Relaxed structures from a DFT study of O on Cl's site in free-standing monolayer BiOCl

They can include metastable forms and reference structures, such as a clean host or a free molecule. Learned potentials proposed many of the starting structures, and made any amorphous part.

A slab (Bi50Cl49O51, charge -2, net moment 1 μB), relaxed in r2SCAN+rVV10:
150
Lattice="19.2536 0 0 0 19.2536 0 0 0 21" pbc="T T F"
Cl 3.888 0.017 7.788
Cl 7.75 0.032 7.814
Cl 15.35 0.032 7.812
Cl 19.218 0.018 7.788
Cl 0.016 3.881 7.807
Cl 3.836 3.882 7.808
Cl 7.717 3.884 7.845
Cl 15.385 3.884 7.845
Cl 3.853 7.709 7.833
Cl 15.403 7.697 7.85
Cl 19.25 7.708 7.833
Cl 3.859 11.539 7.836
Cl 7.712 11.537 7.844
Cl 11.551 11.534 7.848
Cl 15.389 11.536 7.842
Cl 19.244 11.538 7.835
Cl 3.874 15.333 7.794
Cl 19.23 15.331 7.793
Cl 7.733 15.383 7.847
Cl 11.549 15.401 7.848
Cl 15.367 15.38 7.844
Cl 11.549 0.019 7.857
Cl 11.55 3.87 7.859
Cl 7.702 7.698 7.85
Cl 11.55 7.7 7.854
Bi 1.927 1.946 9.174
Bi 5.795 1.889 9.242
Bi 17.317 1.89 9.243
Bi 1.925 5.805 9.212
Bi 1.924 13.489 9.244
Bi 5.782 13.495 9.249
Bi 17.32 13.497 9.246
Bi 1.928 17.298 9.221
Bi 9.627 1.925 9.274
Bi 13.481 1.924 9.274
Bi 5.783 5.774 9.254
Bi 9.631 5.775 9.272
Bi 13.473 5.773 9.272
Bi 17.32 5.775 9.253
Bi 1.925 9.647 9.256
Bi 5.776 9.639 9.261
Bi 9.627 9.629 9.269
Bi 13.475 9.629 9.267
Bi 17.326 9.64 9.258
Bi 9.625 13.487 9.262
Bi 13.476 13.487 9.26
Bi 9.617 17.336 9.265
Bi 13.489 17.337 9.265
Bi 5.725 17.372 9.277
Bi 17.381 17.373 9.275
O 1.926 3.862 10.446
O 1.926 19.211 10.388
O 5.835 0.021 10.46
O 9.615 0.009 10.527
O 13.488 0.008 10.526
O 17.272 0.02 10.46
O 0.006 1.946 10.455
O 3.847 1.945 10.453
O 11.552 1.933 10.538
O 7.7 1.957 10.525
O 15.404 1.955 10.524
O 5.753 3.859 10.525
O 9.627 3.864 10.542
O 13.477 3.864 10.541
O 17.351 3.859 10.524
O 0.011 5.776 10.507
O 3.839 5.777 10.507
O 7.694 5.774 10.526
O 11.551 5.783 10.537
O 15.409 5.774 10.525
O 1.925 7.713 10.505
O 5.771 7.702 10.518
O 9.621 7.702 10.537
O 13.482 7.702 10.537
O 17.334 7.702 10.516
O -0.001 9.638 10.515
O 3.851 9.637 10.516
O 7.698 9.625 10.527
O 11.551 9.62 10.529
O 15.404 9.624 10.525
O 9.629 11.546 10.527
O 13.473 11.546 10.525
O 1.925 11.562 10.516
O 5.782 11.556 10.519
O 17.321 11.555 10.517
O 3.861 13.485 10.504
O 7.712 13.473 10.522
O 11.551 13.473 10.53
O 15.39 13.473 10.519
O 19.242 13.484 10.502
O 1.925 15.385 10.503
O 5.794 15.398 10.518
O 9.635 15.405 10.519
O 13.467 15.405 10.518
O 17.31 15.398 10.514
O 0.018 17.276 10.458
O 3.832 17.275 10.459
O 7.706 17.322 10.529
O 11.551 17.34 10.526
O 15.399 17.322 10.525
Bi 0.025 3.868 11.724
Bi 3.83 3.871 11.724
Bi 3.864 15.456 11.745
Bi 19.241 15.455 11.743
Bi 11.553 0.001 11.788
Bi 11.554 3.849 11.806
Bi 7.697 3.855 11.784
Bi 15.412 3.854 11.784
Bi 0.001 7.721 11.772
Bi 3.848 7.72 11.774
Bi 7.696 7.709 11.787
Bi 11.552 7.704 11.795
Bi 15.407 7.709 11.784
Bi 3.852 11.586 11.777
Bi 7.701 11.564 11.783
Bi 11.552 11.558 11.787
Bi 15.403 11.564 11.781
Bi 19.251 11.586 11.775
Bi 7.696 15.415 11.79
Bi 11.552 15.411 11.784
Bi 15.407 15.416 11.787
Bi 7.646 19.239 11.764
Bi 15.464 19.241 11.764
Bi 0.262 0.236 11.904
Bi 3.6 0.241 11.905
O 1.93 1.482 12.547
Cl 5.689 1.938 13.209
Cl 17.401 1.937 13.199
Cl 9.625 1.951 13.207
Cl 13.475 1.951 13.204
Cl 1.926 5.767 13.191
Cl 5.734 5.768 13.19
Cl 9.614 5.784 13.212
Cl 13.487 5.786 13.212
Cl 17.368 5.766 13.189
Cl 1.925 9.623 13.189
Cl 5.766 9.618 13.197
Cl 9.619 9.617 13.208
Cl 13.484 9.617 13.207
Cl 17.338 9.618 13.196
Cl 1.924 13.454 13.186
Cl 5.789 13.46 13.195
Cl 9.636 13.463 13.206
Cl 13.468 13.463 13.204
Cl 17.313 13.459 13.192
Cl 5.815 17.291 13.182
Cl 9.636 17.324 13.199
Cl 13.466 17.321 13.197
Cl 17.282 17.293 13.176
Cl 1.918 17.356 13.198

A slab (Bi50Cl49O51, charge +2, net moment 1 μB), relaxed in HSE06:
150
Lattice="19.2772 0 0 0 19.2772 0 0 0 21" pbc="T T F"
Cl 3.7 0.136 7.822
Cl 15.551 0.12 7.836
Cl 3.699 3.719 7.821
Cl 15.552 3.733 7.834
Cl 3.87 7.712 7.827
Cl 7.705 7.676 7.83
Cl 11.577 7.662 7.845
Cl 15.438 7.666 7.834
Cl 19.235 7.706 7.837
Cl 3.869 11.566 7.802
Cl 7.733 11.566 7.818
Cl 11.567 11.566 7.824
Cl 15.392 11.566 7.808
Cl 19.266 11.566 7.81
Cl 3.87 15.42 7.828
Cl 19.236 15.426 7.837
Cl 7.706 15.457 7.831
Cl 11.576 15.47 7.845
Cl 15.438 15.465 7.834
Cl 0.009 0.015 7.933
Cl 7.682 0.033 7.857
Cl 11.565 0.026 7.854
Cl 0.008 3.838 7.932
Cl 7.682 3.822 7.857
Cl 11.565 3.83 7.854
Bi 2.108 1.929 9.168
Bi 9.626 1.928 9.249
Bi 17.164 1.93 9.156
Bi 1.905 5.781 9.229
Bi 5.821 5.828 9.223
Bi 9.641 5.772 9.232
Bi 17.346 5.817 9.228
Bi 1.952 9.646 9.161
Bi 5.802 9.647 9.177
Bi 9.644 9.637 9.205
Bi 13.475 9.643 9.192
Bi 17.321 9.646 9.165
Bi 1.951 13.489 9.161
Bi 5.802 13.486 9.178
Bi 9.644 13.497 9.205
Bi 13.475 13.491 9.192
Bi 17.321 13.489 9.165
Bi 5.821 17.305 9.223
Bi 17.345 17.319 9.228
Bi 1.904 17.354 9.229
Bi 9.641 17.36 9.232
Bi 5.842 1.928 9.253
Bi 13.402 1.928 9.251
Bi 13.474 5.787 9.252
Bi 13.475 17.347 9.252
O 15.395 9.643 10.45
O 3.871 9.651 10.435
O 19.272 9.663 10.427
O 1.938 11.566 10.432
O 5.802 11.566 10.445
O 13.472 11.567 10.443
O 17.329 11.567 10.443
O 3.871 13.482 10.435
O 15.395 13.491 10.45
O 19.272 13.47 10.427
O 9.628 -0.001 10.509
O 13.49 0.014 10.505
O 3.821 1.928 10.502
O 7.695 1.928 10.507
O 11.55 1.928 10.509
O 15.419 1.928 10.475
O 13.491 3.842 10.505
O 5.752 3.86 10.491
O 9.628 3.856 10.509
O 1.902 3.954 10.513
O 3.866 5.801 10.477
O 7.694 5.782 10.481
O 11.57 5.773 10.489
O 15.446 5.759 10.491
O 19.258 5.882 10.515
O 5.796 7.719 10.455
O 9.639 7.699 10.479
O 13.494 7.692 10.469
O 17.332 7.747 10.467
O 1.931 7.751 10.475
O 7.724 9.636 10.46
O 11.567 9.625 10.469
O 9.65 11.566 10.453
O 7.724 13.497 10.46
O 11.567 13.508 10.469
O 1.931 15.381 10.475
O 5.796 15.413 10.455
O 9.639 15.434 10.479
O 13.494 15.441 10.469
O 17.332 15.386 10.467
O 3.866 17.332 10.478
O 19.258 17.251 10.515
O 7.694 17.351 10.482
O 11.57 17.36 10.489
O 15.446 17.374 10.491
O 1.903 19.179 10.514
O 5.752 19.273 10.491
O 17.447 0.028 10.558
O 17.446 3.826 10.557
O 0.614 1.927 11.57
Bi 3.86 3.938 11.712
Bi 7.72 7.73 11.739
Bi 11.558 7.724 11.748
Bi 15.409 7.737 11.719
Bi 3.86 7.757 11.718
Bi 0.01 7.86 11.73
Bi 3.865 11.567 11.696
Bi 7.713 11.567 11.717
Bi 11.568 11.567 11.725
Bi 15.413 11.567 11.707
Bi 19.271 11.567 11.688
Bi 0.009 15.274 11.73
Bi 3.86 15.377 11.719
Bi 7.72 15.403 11.739
Bi 11.558 15.41 11.748
Bi 15.409 15.397 11.719
Bi 3.859 19.195 11.712
Bi 15.427 0.012 11.776
Bi 15.427 3.845 11.776
Bi 7.701 3.865 11.78
Bi 11.56 3.868 11.777
Bi 7.701 19.267 11.78
Bi 11.56 19.264 11.777
Bi 19.218 4.209 11.91
Bi 19.217 18.924 11.911
O 1.563 1.928 12.47
Cl 5.77 1.928 13.119
Cl 9.61 1.928 13.132
Cl 13.514 1.928 13.123
Cl 5.757 5.78 13.113
Cl 9.626 5.782 13.122
Cl 13.504 5.767 13.118
Cl 5.789 9.647 13.092
Cl 9.644 9.629 13.103
Cl 13.485 9.635 13.098
Cl 1.927 9.668 13.1
Cl 17.343 9.667 13.101
Cl 1.927 13.464 13.1
Cl 5.789 13.485 13.092
Cl 9.644 13.503 13.103
Cl 13.485 13.498 13.098
Cl 17.343 13.465 13.101
Cl 5.758 17.352 13.113
Cl 9.626 17.351 13.122
Cl 13.503 17.366 13.118
Cl 17.278 1.926 13.169
Cl 17.342 5.837 13.197
Cl 1.938 5.891 13.187
Cl 1.939 17.241 13.188
Cl 17.343 17.295 13.198

A slab (Bi50Cl49O51, charge +1, net moment 2 μB), relaxed in HSE06:
150
Lattice="19.2772 0 0 0 19.2772 0 0 0 21" pbc="T T F"
Cl 3.873 0 7.837
Cl 0.004 3.866 7.839
Cl 3.85 3.861 7.839
Cl 19.257 19.27 7.835
Cl 7.718 0.009 7.866
Cl 11.566 0.005 7.882
Cl 15.408 0.009 7.863
Cl 7.713 3.862 7.873
Cl 11.566 3.863 7.882
Cl 15.416 3.864 7.872
Cl 0.002 7.714 7.87
Cl 3.856 7.712 7.872
Cl 7.708 7.708 7.881
Cl 11.564 7.709 7.882
Cl 15.422 7.71 7.881
Cl 0.001 11.566 7.879
Cl 3.86 11.566 7.879
Cl 7.71 11.563 7.881
Cl 11.563 11.561 7.885
Cl 15.42 11.563 7.879
Cl 0.002 15.406 7.86
Cl 3.86 15.41 7.864
Cl 7.717 15.418 7.883
Cl 11.564 15.422 7.88
Cl 15.41 15.412 7.882
Bi 1.932 1.947 9.163
Bi 5.798 1.915 9.239
Bi 17.337 1.912 9.238
Bi 1.928 5.799 9.234
Bi 5.79 5.787 9.249
Bi 17.345 5.782 9.25
Bi 1.925 17.332 9.235
Bi 9.643 1.924 9.263
Bi 13.492 1.925 9.264
Bi 9.642 5.781 9.268
Bi 13.495 5.782 9.263
Bi 1.926 9.647 9.26
Bi 5.781 9.644 9.268
Bi 9.641 9.642 9.263
Bi 13.494 9.64 9.264
Bi 17.352 9.643 9.264
Bi 1.926 13.494 9.262
Bi 5.785 13.5 9.26
Bi 9.638 13.498 9.263
Bi 13.497 13.5 9.261
Bi 17.347 13.501 9.258
Bi 13.499 17.35 9.261
Bi 5.768 17.36 9.259
Bi 9.637 17.352 9.265
Bi 17.369 17.368 9.26
O 1.927 0.002 10.443
O 5.783 0.016 10.499
O 9.635 0.005 10.523
O 13.502 0.006 10.523
O 17.341 0.015 10.495
O 0.009 1.926 10.454
O 3.846 1.926 10.456
O 7.702 1.931 10.512
O 11.567 1.929 10.525
O 15.43 1.931 10.513
O 1.927 3.849 10.454
O 5.767 3.849 10.507
O 17.365 3.85 10.507
O 9.639 3.859 10.524
O 13.497 3.858 10.525
O 0.012 5.772 10.504
O 3.846 5.77 10.504
O 7.705 5.777 10.516
O 11.565 5.784 10.524
O 15.429 5.777 10.517
O 1.927 7.704 10.508
O 5.777 7.706 10.514
O 9.637 7.705 10.525
O 13.497 7.707 10.525
O 17.355 7.706 10.515
O 0.002 9.64 10.521
O 3.857 9.641 10.521
O 7.703 9.639 10.524
O 11.565 9.635 10.525
O 15.428 9.641 10.524
O 1.928 11.569 10.521
O 5.784 11.565 10.522
O 9.636 11.564 10.525
O 13.496 11.563 10.526
O 17.348 11.566 10.522
O 0.003 13.503 10.521
O 3.856 13.501 10.521
O 7.709 13.495 10.524
O 11.564 13.497 10.528
O 15.423 13.492 10.523
O 1.927 15.428 10.511
O 5.78 15.427 10.519
O 9.642 15.427 10.523
O 13.49 15.425 10.523
O 17.352 15.426 10.52
O 0.016 17.342 10.495
O 3.843 17.351 10.5
O 7.706 17.354 10.52
O 11.566 17.351 10.524
O 15.425 17.353 10.522
Bi 0.017 3.847 11.728
Bi 3.848 3.853 11.728
Bi 11.568 0.002 11.784
Bi 0.089 0.084 11.777
Bi 3.788 0.064 11.761
Bi 7.707 3.858 11.777
Bi 11.568 3.853 11.786
Bi 15.428 3.86 11.775
Bi 0.001 7.71 11.774
Bi 3.856 7.712 11.776
Bi 7.708 7.711 11.781
Bi 11.568 7.713 11.78
Bi 15.427 7.71 11.781
Bi 0.002 11.576 11.783
Bi 3.853 11.576 11.783
Bi 7.712 11.571 11.778
Bi 11.567 11.568 11.784
Bi 15.423 11.571 11.775
Bi 3.864 15.442 11.768
Bi 7.706 15.43 11.785
Bi 11.568 15.424 11.774
Bi 15.429 15.431 11.786
Bi 19.269 15.448 11.761
Bi 7.691 19.273 11.77
Bi 15.448 19.272 11.764
O 1.892 1.707 12.471
Cl 5.756 5.76 13.147
Cl 17.373 5.766 13.148
Cl 17.338 17.337 13.147
Cl 5.786 17.35 13.148
Cl 5.728 1.923 13.159
Cl 9.63 1.936 13.16
Cl 13.5 1.936 13.161
Cl 17.409 1.921 13.16
Cl 1.926 5.745 13.156
Cl 9.627 5.777 13.165
Cl 13.503 5.777 13.163
Cl 1.929 9.628 13.158
Cl 5.774 9.627 13.163
Cl 9.631 9.63 13.164
Cl 13.499 9.632 13.164
Cl 17.356 9.629 13.161
Cl 1.93 13.496 13.159
Cl 5.781 13.498 13.161
Cl 9.636 13.495 13.164
Cl 13.491 13.491 13.163
Cl 17.35 13.495 13.16
Cl 1.926 17.411 13.162
Cl 9.633 17.352 13.161
Cl 13.496 17.35 13.16

A slab (Bi50Cl49O51, charge +1, net moment 2 μB), relaxed in HSE06:
150
Lattice="19.2772 0 0 0 19.2772 0 0 0 21" pbc="T T F"
Cl 3.864 3.858 7.847
Cl 19.267 3.865 7.831
Cl 19.274 19.266 7.848
Cl 3.851 0.003 7.859
Cl 7.7 -0.001 7.882
Cl 15.426 -0.001 7.864
Cl 7.702 3.85 7.876
Cl 11.565 3.856 7.875
Cl 15.418 3.861 7.863
Cl 3.854 7.707 7.864
Cl 7.708 7.71 7.877
Cl 11.569 7.713 7.884
Cl 15.431 7.703 7.871
Cl 19.27 7.716 7.863
Cl -0.001 11.569 7.876
Cl 3.858 11.568 7.879
Cl 7.708 11.567 7.885
Cl 11.569 11.564 7.888
Cl 15.42 11.564 7.885
Cl 0.005 15.429 7.877
Cl 3.856 15.433 7.883
Cl 7.703 15.429 7.881
Cl 11.566 15.423 7.885
Cl 15.423 15.423 7.878
Cl 11.565 19.273 7.879
Bi 1.951 1.905 9.191
Bi 17.344 1.915 9.206
Bi 1.94 5.788 9.206
Bi 5.799 5.79 9.244
Bi 17.337 5.796 9.223
Bi 1.921 17.345 9.25
Bi 5.803 17.33 9.248
Bi 17.342 17.333 9.243
Bi 5.787 1.935 9.25
Bi 9.639 1.93 9.263
Bi 13.488 1.927 9.252
Bi 9.644 5.782 9.265
Bi 13.493 5.775 9.258
Bi 1.929 9.644 9.253
Bi 5.789 9.645 9.259
Bi 9.643 9.634 9.269
Bi 13.492 9.64 9.266
Bi 17.356 9.64 9.258
Bi 1.926 13.493 9.263
Bi 5.783 13.489 9.265
Bi 9.643 13.49 9.271
Bi 13.498 13.489 9.268
Bi 17.351 13.489 9.265
Bi 9.643 17.35 9.265
Bi 13.488 17.343 9.259
O 1.922 0.023 10.501
O 5.768 0.001 10.52
O 9.638 0.002 10.527
O 13.501 0.002 10.518
O 17.361 0.007 10.496
O 0.001 1.941 10.456
O 3.832 1.934 10.5
O 7.704 1.927 10.518
O 11.568 1.926 10.52
O 15.431 1.933 10.498
O 17.374 3.847 10.489
O 1.914 3.855 10.457
O 5.773 3.858 10.514
O 9.638 3.853 10.523
O 13.492 3.853 10.517
O 0.009 5.758 10.489
O 3.848 5.771 10.497
O 7.708 5.781 10.518
O 11.568 5.782 10.524
O 15.435 5.77 10.508
O 1.922 7.702 10.498
O 5.776 7.706 10.517
O 9.639 7.708 10.529
O 13.507 7.705 10.528
O 17.363 7.698 10.508
O 0.003 9.64 10.518
O 3.853 9.632 10.519
O 7.708 9.635 10.526
O 11.571 9.633 10.529
O 15.428 9.626 10.528
O 1.93 11.565 10.52
O 5.78 11.564 10.525
O 9.64 11.564 10.532
O 13.499 11.561 10.529
O 17.351 11.565 10.524
O 0.002 13.494 10.523
O 3.854 13.494 10.527
O 7.71 13.494 10.529
O 11.568 13.492 10.531
O 15.424 13.493 10.528
O 1.928 15.429 10.518
O 5.779 15.425 10.522
O 9.638 15.422 10.529
O 13.497 15.423 10.526
O 17.352 15.424 10.518
O 3.856 17.365 10.52
O 7.708 17.353 10.522
O 11.568 17.352 10.525
O 15.425 17.356 10.516
O 19.274 17.36 10.514
Bi 19.255 -0.002 11.734
Bi 0.012 3.844 11.675
Bi 3.857 3.878 11.736
Bi 3.895 19.239 11.73
Bi 7.723 0.004 11.784
Bi 11.567 0.001 11.782
Bi 15.417 3.843 11.767
Bi 7.709 3.855 11.781
Bi 11.566 3.854 11.781
Bi 0.012 7.717 11.767
Bi 3.859 7.719 11.759
Bi 7.712 7.709 11.782
Bi 11.566 7.706 11.788
Bi 15.417 7.714 11.761
Bi 0.002 11.567 11.781
Bi 3.855 11.566 11.782
Bi 7.713 11.563 11.785
Bi 11.569 11.563 11.788
Bi 15.427 11.566 11.788
Bi 0 15.425 11.781
Bi 3.852 15.41 11.784
Bi 7.714 15.419 11.781
Bi 11.569 15.419 11.785
Bi 15.423 15.421 11.781
Bi 15.414 19.273 11.758
O 1.51 2.349 12.647
Cl 17.435 2.001 13.137
Cl 1.848 5.698 13.139
Cl 17.475 5.653 13.148
Cl 5.754 1.939 13.163
Cl 9.63 1.923 13.167
Cl 13.52 1.935 13.16
Cl 5.752 5.762 13.154
Cl 9.633 5.778 13.167
Cl 13.516 5.766 13.162
Cl 1.919 9.614 13.161
Cl 5.762 9.617 13.163
Cl 9.636 9.631 13.169
Cl 13.515 9.618 13.167
Cl 17.366 9.618 13.162
Cl 1.931 13.504 13.166
Cl 5.77 13.501 13.167
Cl 9.636 13.497 13.169
Cl 13.502 13.497 13.168
Cl 17.355 13.5 13.166
Cl 1.916 17.38 13.162
Cl 5.748 17.384 13.161
Cl 9.632 17.362 13.167
Cl 13.516 17.369 13.162
Cl 17.369 17.379 13.152

A slab (Bi50Cl49O51, net moment 1 μB), relaxed in HSE06:
150
Lattice="19.2772 0 0 0 19.2772 0 0 0 21" pbc="T T F"
Cl 3.867 0.033 7.841
Cl 7.712 0.004 7.841
Cl 3.865 3.822 7.841
Cl 7.712 3.853 7.841
Cl 11.561 3.863 7.842
Cl 15.354 3.869 7.807
Cl 19.275 3.893 7.832
Cl 7.699 7.705 7.85
Cl 11.55 7.72 7.839
Cl 0.047 7.755 7.826
Cl 15.395 7.751 7.849
Cl 7.699 11.566 7.849
Cl 11.538 11.566 7.842
Cl 15.425 11.566 7.846
Cl 0.048 15.375 7.827
Cl 7.7 15.427 7.85
Cl 11.549 15.412 7.839
Cl 19.275 19.236 7.831
Cl 11.56 19.272 7.842
Cl 15.349 19.265 7.806
Cl 3.876 7.712 7.861
Cl 0.03 11.566 7.867
Cl 3.873 11.567 7.866
Cl 3.878 15.421 7.862
Cl 15.394 15.381 7.851
Bi 1.98 1.929 9.219
Bi 5.813 1.928 9.218
Bi 9.661 1.928 9.237
Bi 13.51 1.928 9.232
Bi 5.791 5.802 9.239
Bi 9.654 5.785 9.242
Bi 13.516 5.794 9.233
Bi 9.644 9.644 9.243
Bi 13.502 9.638 9.237
Bi 9.643 13.49 9.243
Bi 13.502 13.494 9.237
Bi 5.79 17.331 9.24
Bi 9.654 17.348 9.241
Bi 13.516 17.339 9.232
Bi 17.334 1.929 9.261
Bi 17.396 5.73 9.267
Bi 1.888 5.795 9.266
Bi 1.92 9.636 9.261
Bi 5.782 9.646 9.255
Bi 17.35 9.63 9.253
Bi 1.921 13.498 9.263
Bi 5.782 13.488 9.255
Bi 17.35 13.504 9.253
Bi 1.887 17.34 9.266
Bi 17.396 17.403 9.268
O 17.257 0.012 10.445
O 19.225 1.926 10.434
O 17.26 3.846 10.446
O 0.011 5.864 10.449
O 1.948 0.01 10.497
O 5.794 0.008 10.496
O 9.652 -0.001 10.493
O 3.879 1.927 10.468
O 7.725 1.928 10.491
O 11.576 1.928 10.496
O 15.406 1.928 10.505
O 1.946 3.846 10.498
O 5.794 3.848 10.496
O 9.653 3.858 10.493
O 13.504 3.865 10.489
O 3.87 5.762 10.519
O 7.715 5.781 10.496
O 11.571 5.792 10.496
O 15.409 5.81 10.508
O 1.957 7.704 10.52
O 5.782 7.704 10.507
O 9.639 7.705 10.5
O 13.481 7.727 10.497
O 17.337 7.727 10.519
O 0.011 9.625 10.513
O 3.871 9.637 10.524
O 7.708 9.634 10.511
O 11.553 9.642 10.5
O 15.422 9.657 10.494
O 1.934 11.566 10.522
O 5.792 11.566 10.512
O 9.626 11.566 10.501
O 13.484 11.566 10.509
O 17.36 11.566 10.509
O 0.011 13.508 10.514
O 3.87 13.496 10.525
O 7.709 13.499 10.511
O 11.553 13.491 10.501
O 15.422 13.476 10.495
O 1.957 15.43 10.522
O 5.783 15.429 10.507
O 9.64 15.427 10.5
O 13.48 15.405 10.497
O 17.337 15.406 10.52
O 0.01 17.268 10.45
O 11.57 17.341 10.497
O 15.409 17.324 10.509
O 3.872 17.37 10.52
O 7.715 17.352 10.496
O 13.505 19.27 10.49
Bi 3.924 3.866 11.732
Bi 15.465 3.88 11.732
Bi 19.252 7.662 11.748
Bi 11.58 15.42 11.749
Bi 19.252 15.472 11.749
Bi 3.923 19.269 11.73
Bi 15.465 19.255 11.73
Bi 7.747 0 11.755
Bi 11.602 0.002 11.755
Bi 7.747 3.856 11.755
Bi 11.602 3.855 11.754
Bi 3.868 7.721 11.769
Bi 7.727 7.71 11.761
Bi 11.58 7.714 11.751
Bi 15.433 7.707 11.773
Bi 0.001 11.566 11.772
Bi 3.849 11.567 11.786
Bi 7.716 11.567 11.763
Bi 11.573 11.566 11.76
Bi 15.424 11.566 11.755
Bi 3.868 15.413 11.769
Bi 7.726 15.424 11.761
Bi 15.434 15.425 11.773
Bi 0.267 0.268 11.958
Bi 0.263 3.587 11.956
O 1.44 1.927 12.606
Cl 9.636 1.928 13.149
Cl 5.796 1.928 13.166
Cl 13.452 1.928 13.153
Cl 17.349 1.927 13.181
Cl 1.943 5.684 13.194
Cl 5.782 5.739 13.16
Cl 9.628 5.775 13.155
Cl 13.463 5.804 13.156
Cl 17.28 5.853 13.151
Cl 1.963 9.646 13.169
Cl 5.789 9.627 13.17
Cl 9.62 9.629 13.16
Cl 13.467 9.654 13.159
Cl 17.338 9.657 13.159
Cl 1.963 13.485 13.169
Cl 5.79 13.504 13.169
Cl 9.621 13.503 13.16
Cl 13.466 13.477 13.159
Cl 17.338 13.473 13.159
Cl 13.462 17.33 13.155
Cl 17.278 17.278 13.151
Cl 1.945 17.44 13.194
Cl 5.786 17.391 13.16
Cl 9.628 17.358 13.155

A slab (Bi50Cl49O51, net moment 1 μB), relaxed in HSE06:
150
Lattice="19.2772 0 0 0 19.2772 0 0 0 21" pbc="T T F"
Cl 3.833 0.02 7.824
Cl 7.694 0.018 7.836
Cl 11.559 0.014 7.833
Cl 15.5 0.096 7.813
Cl 3.832 3.833 7.824
Cl 7.693 3.837 7.836
Cl 11.559 3.842 7.833
Cl 15.501 3.756 7.812
Cl 3.886 7.73 7.816
Cl 7.714 7.699 7.825
Cl 11.573 7.687 7.832
Cl 15.42 7.7 7.827
Cl 19.254 7.729 7.815
Cl -0.001 11.565 7.815
Cl 3.868 11.565 7.813
Cl 7.729 11.565 7.819
Cl 11.567 11.566 7.822
Cl 15.406 11.566 7.814
Cl 3.887 15.401 7.816
Cl 7.714 15.432 7.825
Cl 11.572 15.445 7.832
Cl 15.42 15.431 7.827
Cl 19.255 15.401 7.815
Cl 0.021 0.013 7.887
Cl 0.019 3.839 7.887
Bi 2.022 1.93 9.229
Bi 5.807 1.928 9.224
Bi 9.621 1.928 9.248
Bi 13.414 1.928 9.246
Bi 17.165 1.931 9.167
Bi 1.922 5.794 9.209
Bi 5.802 5.811 9.221
Bi 9.639 5.778 9.241
Bi 17.367 5.786 9.242
Bi 1.939 9.646 9.203
Bi 5.798 9.648 9.212
Bi 9.644 9.639 9.227
Bi 13.489 9.64 9.217
Bi 17.336 9.64 9.201
Bi 1.939 13.491 9.203
Bi 5.797 13.487 9.212
Bi 9.644 13.495 9.227
Bi 13.488 13.493 9.217
Bi 17.336 13.496 9.201
Bi 1.92 17.343 9.208
Bi 5.8 17.323 9.221
Bi 9.638 17.355 9.241
Bi 17.365 17.351 9.241
Bi 13.482 5.792 9.251
Bi 13.482 17.342 9.251
O 9.63 0 10.502
O 13.487 0.006 10.495
O 17.379 0.02 10.501
O 3.836 1.928 10.483
O 7.695 1.928 10.495
O 11.551 1.928 10.504
O 15.403 1.927 10.465
O 13.488 3.85 10.495
O 17.378 3.835 10.5
O 5.76 3.859 10.486
O 9.631 3.856 10.503
O 1.946 3.955 10.463
O -0.001 5.844 10.483
O 3.877 5.807 10.483
O 7.701 5.783 10.488
O 11.568 5.781 10.491
O 15.432 5.773 10.49
O 1.938 7.733 10.484
O 5.793 7.725 10.477
O 9.639 7.705 10.49
O 13.493 7.702 10.481
O 17.342 7.727 10.479
O -0.001 9.648 10.459
O 3.868 9.647 10.468
O 7.724 9.639 10.482
O 11.567 9.632 10.485
O 15.411 9.64 10.473
O 1.934 11.566 10.465
O 5.798 11.566 10.477
O 9.647 11.566 10.478
O 13.486 11.567 10.471
O 17.342 11.567 10.468
O 0 13.485 10.459
O 3.868 13.486 10.468
O 7.723 13.494 10.483
O 11.567 13.501 10.485
O 15.411 13.493 10.472
O 1.939 15.399 10.484
O 5.793 15.408 10.476
O 9.638 15.428 10.489
O 13.493 15.431 10.481
O 17.342 15.406 10.479
O -0.001 17.289 10.483
O 3.877 17.326 10.484
O 7.701 17.35 10.489
O 11.567 17.352 10.491
O 15.432 17.36 10.489
O 1.947 19.178 10.463
O 5.76 19.274 10.486
O 0.398 1.927 10.895
Bi 3.862 3.911 11.69
Bi 3.867 7.745 11.729
Bi 7.717 7.721 11.742
Bi 15.422 7.724 11.732
Bi 0.007 7.776 11.725
Bi 3.861 11.568 11.728
Bi 7.717 11.567 11.736
Bi 11.572 11.567 11.738
Bi 15.422 11.567 11.726
Bi 19.274 11.568 11.718
Bi 0.006 15.359 11.725
Bi 3.866 15.391 11.729
Bi 7.716 15.413 11.743
Bi 15.421 15.411 11.732
Bi 3.859 19.223 11.689
Bi 7.704 3.86 11.762
Bi 11.567 3.864 11.765
Bi 15.438 3.862 11.752
Bi 0.008 4.011 11.84
Bi 11.564 7.72 11.75
Bi 11.563 15.413 11.75
Bi 0.005 19.124 11.841
Bi 7.702 19.273 11.762
Bi 11.567 19.269 11.765
Bi 15.437 19.273 11.752
O 1.237 1.928 12.13
Cl 5.77 1.928 13.145
Cl 9.617 1.928 13.148
Cl 13.491 1.927 13.137
Cl 17.342 1.925 13.146
Cl 5.762 5.77 13.139
Cl 9.631 5.778 13.147
Cl 13.497 5.774 13.142
Cl 5.786 9.641 13.137
Cl 9.645 9.631 13.141
Cl 13.491 9.633 13.135
Cl 1.929 9.654 13.135
Cl 17.346 9.65 13.132
Cl 1.929 13.477 13.135
Cl 5.786 13.49 13.137
Cl 9.645 13.5 13.141
Cl 13.491 13.499 13.135
Cl 17.347 13.481 13.132
Cl 5.764 17.361 13.139
Cl 9.63 17.354 13.147
Cl 13.496 17.358 13.142
Cl 1.913 5.788 13.188
Cl 17.34 5.794 13.169
Cl 1.916 17.342 13.187
Cl 17.341 17.336 13.169
